Relaxed structures from a DFT study of NbCl5 adsorbed on bare Ge(100), with buckled dimers (p(2×2))

They can include metastable forms and reference structures, such as a clean host or a free molecule. Learned potentials proposed many of the starting structures, and made any amorphous part.

A slab (Cl5Ge56H16Nb), relaxed in r2SCAN+rVV10 with the first 32 atoms held:
78
Lattice="11.3135 0 0 0 11.3135 0 0 0 31" pbc="T T F"
H 3.683 0.842 5.007
H 9.322 0.855 5
H 4.815 1.974 5.007
H 10.459 1.992 5
H 0.855 3.665 5
H 6.498 3.683 5.007
H 1.992 4.802 5
H 7.63 4.815 5.007
H 3.665 6.511 5
H 9.34 6.498 5.007
H 4.802 7.649 5
H 10.472 7.63 5.007
H 0.842 9.34 5.007
H 6.511 9.322 5
H 1.974 10.472 5.007
H 7.649 10.459 5
Ge 2.828 0 5.938
Ge 8.485 0 5.938
Ge 0 2.828 5.938
Ge 5.657 2.828 5.938
Ge 2.828 5.657 5.938
Ge 8.485 5.657 5.938
Ge 0 8.485 5.938
Ge 5.657 8.485 5.938
Ge 1.414 1.414 7.353
Ge 7.071 1.414 7.353
Ge 4.243 4.243 7.353
Ge 9.899 4.243 7.353
Ge 1.414 7.071 7.353
Ge 7.071 7.071 7.353
Ge 4.243 9.899 7.353
Ge 9.899 9.899 7.353
Ge 5.657 0 8.768
Ge 11.305 0.012 8.757
Ge 8.525 2.79 8.755
Ge 2.785 2.872 8.768
Ge 0.019 5.638 8.759
Ge 5.645 5.666 8.758
Ge 2.867 8.445 8.755
Ge 8.452 8.518 8.761
Ge 4.214 1.443 10.111
Ge 7.087 4.222 10.077
Ge 9.893 7.077 10.078
Ge 1.435 9.884 10.076
Ge 9.928 1.41 10.25
Ge 4.248 7.044 10.25
Ge 7.055 9.917 10.246
Ge 1.398 4.26 10.279
Ge 8.513 5.623 11.448
Ge 0.036 8.457 11.445
Ge 5.668 2.839 11.495
Ge 2.818 11.303 11.495
Ge 8.474 0.026 11.684
Ge 11.309 2.827 11.741
Ge 2.832 5.663 11.74
Ge 5.633 8.498 11.684
Ge 7.141 7.027 12.959
Ge 9.949 9.832 12.954
Ge 1.567 1.451 13.092
Ge 7.117 1.564 13.075
Ge 4.21 4.093 13.091
Ge 9.726 4.206 13.063
Ge 1.453 7.246 13.061
Ge 4.095 9.856 13.074
Ge 4.973 0.686 13.838
Ge 6.362 4.917 13.911
Ge 0.744 10.612 13.91
Ge 10.746 6.227 14.028
Ge 9.005 7.972 14.235
Ge 3.286 2.374 14.685
Ge 8.085 3.232 14.716
Ge 2.428 8.886 14.714
Cl 10.791 6.184 16.357
Cl 10.602 9.658 16.64
Cl 7.328 6.395 16.657
Nb 8.894 8.097 16.976
Cl 7.302 9.698 17.187
Cl 9.612 7.395 19.041

A slab (Cl5Ge56H16Nb), relaxed in r2SCAN+rVV10 with the first 32 atoms held:
78
Lattice="11.3135 0 0 0 11.3135 0 0 0 31" pbc="T T F"
H 3.683 0.842 5.007
H 9.322 0.855 5
H 4.815 1.974 5.007
H 10.459 1.992 5
H 0.855 3.665 5
H 6.498 3.683 5.007
H 1.992 4.802 5
H 7.63 4.815 5.007
H 3.665 6.511 5
H 9.34 6.498 5.007
H 4.802 7.649 5
H 10.472 7.63 5.007
H 0.842 9.34 5.007
H 6.511 9.322 5
H 1.974 10.472 5.007
H 7.649 10.459 5
Ge 2.828 0 5.938
Ge 8.485 0 5.938
Ge 0 2.828 5.938
Ge 5.657 2.828 5.938
Ge 2.828 5.657 5.938
Ge 8.485 5.657 5.938
Ge 0 8.485 5.938
Ge 5.657 8.485 5.938
Ge 1.414 1.414 7.353
Ge 7.071 1.414 7.353
Ge 4.243 4.243 7.353
Ge 9.899 4.243 7.353
Ge 1.414 7.071 7.353
Ge 7.071 7.071 7.353
Ge 4.243 9.899 7.353
Ge 9.899 9.899 7.353
Ge 11.31 0.013 8.763
Ge 8.534 2.788 8.753
Ge 2.782 2.872 8.757
Ge 5.648 5.667 8.761
Ge 11.304 5.66 8.766
Ge 2.871 8.458 8.76
Ge 8.443 8.523 8.77
Ge 5.674 11.278 8.753
Ge 4.226 1.41 10.045
Ge 7.12 4.238 10.073
Ge 9.861 7.09 10.12
Ge 1.437 9.889 10.101
Ge 1.378 4.267 10.248
Ge 4.263 7.07 10.25
Ge 9.918 1.392 10.255
Ge 7.047 9.902 10.279
Ge 5.679 2.791 11.376
Ge 2.83 0.041 11.495
Ge 8.44 5.686 11.526
Ge 0.01 8.491 11.486
Ge 11.265 2.871 11.715
Ge 2.796 5.694 11.674
Ge 8.492 11.31 11.713
Ge 5.658 8.459 11.756
Ge 4.315 4.164 12.826
Ge 7.13 1.591 13.018
Ge 1.471 1.451 13.056
Ge 9.694 4.207 13.092
Ge 7.175 7.056 13.146
Ge 1.423 7.211 13.079
Ge 9.856 9.744 13.069
Ge 4.064 9.84 13.069
Ge 5.063 0.61 13.816
Ge 10.587 6.34 13.852
Ge 0.678 10.6 13.89
Ge 6.217 4.967 14.127
Ge 3.403 2.425 14.27
Ge 8.023 3.223 14.731
Ge 8.917 8.044 14.695
Ge 2.379 8.905 14.704
Cl 1.603 4.496 15.964
Cl 5.009 5.189 16.109
Nb 3.251 3.134 16.903
Cl 5.2 1.858 16.968
Cl 1.86 1.441 17.461
Cl 3.586 4.374 18.813
